Relaxed surfaces of YPt2Al2 (I4/mmm)

Miller indices refer to the conventional cell with roughly a = 4.0 Å, c = 11.5 Å. A slab's termination, or an adsorbate's site, needn't be the most stable one. Unless it was free, the lattice is the bulk crystal's, which may come from another functional.

A (112) slab (6 Al, 6 Pt and 3 Y atoms), relaxed in r2SCAN:
15
Lattice="5.6766 0 0 0 6.3902 0 0 0 21.5896" pbc="T T F"
Pt 0 3.924 7.939
Al 1.404 1.95 8.225
Al 4.272 1.95 8.225
Y 2.838 5.144 8.466
Pt 0 0.023 8.819
Pt 2.838 2.642 10.186
Al 1.4 0.674 10.795
Al 4.276 0.674 10.795
Y 0 3.869 10.795
Pt 2.838 5.096 11.404
Pt 0 1.324 12.77
Y 2.838 2.594 13.123
Al 1.404 5.787 13.364
Al 4.272 5.787 13.364
Pt 0 3.814 13.651

A (112) slab with CO added as an adsorbate (6 Al, 1 C, 1 O, 6 Pt and 3 Y atoms), relaxed in r2SCAN with the first 9 atoms held:
17
Lattice="5.6766 0 0 0 6.3902 0 0 0 21.5896" pbc="T T F"
Pt 0 3.924 6.689
Al 1.404 1.95 6.975
Al 4.272 1.95 6.975
Y 2.838 5.144 7.216
Pt 0 0.023 7.569
Pt 2.838 2.642 8.936
Al 1.4 0.674 9.545
Al 4.276 0.674 9.545
Y 0 3.869 9.545
Pt 2.84 5.089 10.136
Pt 0 1.357 11.503
Y 2.834 2.598 11.888
Al 1.353 5.721 12.05
Al 4.315 5.73 12.053
Pt 5.662 3.78 12.744
C 5.627 3.386 14.608
O 5.607 3.222 15.743

A (112) slab with CO added as an adsorbate (6 Al, 1 C, 1 O, 6 Pt and 3 Y atoms), relaxed in r2SCAN with the first 9 atoms held:
17
Lattice="5.6766 0 0 0 6.3902 0 0 0 21.5896" pbc="T T F"
Pt 0 3.924 6.689
Al 1.404 1.95 6.975
Al 4.272 1.95 6.975
Y 2.838 5.144 7.216
Pt 0 0.023 7.569
Pt 2.838 2.642 8.936
Al 1.4 0.674 9.545
Al 4.276 0.674 9.545
Y 0 3.869 9.545
Pt 2.821 5.083 10.084
Pt 0.055 1.263 11.63
Y 3.001 2.585 11.908
Al 1.385 5.648 12.009
Al 4.219 5.758 12.065
Pt 5.596 3.798 12.508
C 0.883 2.152 13.247
O 1.855 2.084 13.982

A (112) slab with CO added as an adsorbate (6 Al, 1 C, 1 O, 6 Pt and 3 Y atoms), relaxed in r2SCAN with the first 9 atoms held:
17
Lattice="5.6766 0 0 0 6.3902 0 0 0 21.5896" pbc="T T F"
Pt 0 3.924 6.689
Al 1.404 1.95 6.975
Al 4.272 1.95 6.975
Y 2.838 5.144 7.216
Pt 0 0.023 7.569
Pt 2.838 2.642 8.936
Al 1.4 0.674 9.545
Al 4.276 0.674 9.545
Y 0 3.869 9.545
Pt 2.835 5.08 10.136
Pt 5.664 1.395 11.471
Y 2.899 2.588 11.982
Al 1.371 5.809 12.029
Al 4.295 5.794 12.058
Pt 0.051 3.847 12.637
C 1.105 3.13 14.084
O 2.195 2.736 14.343
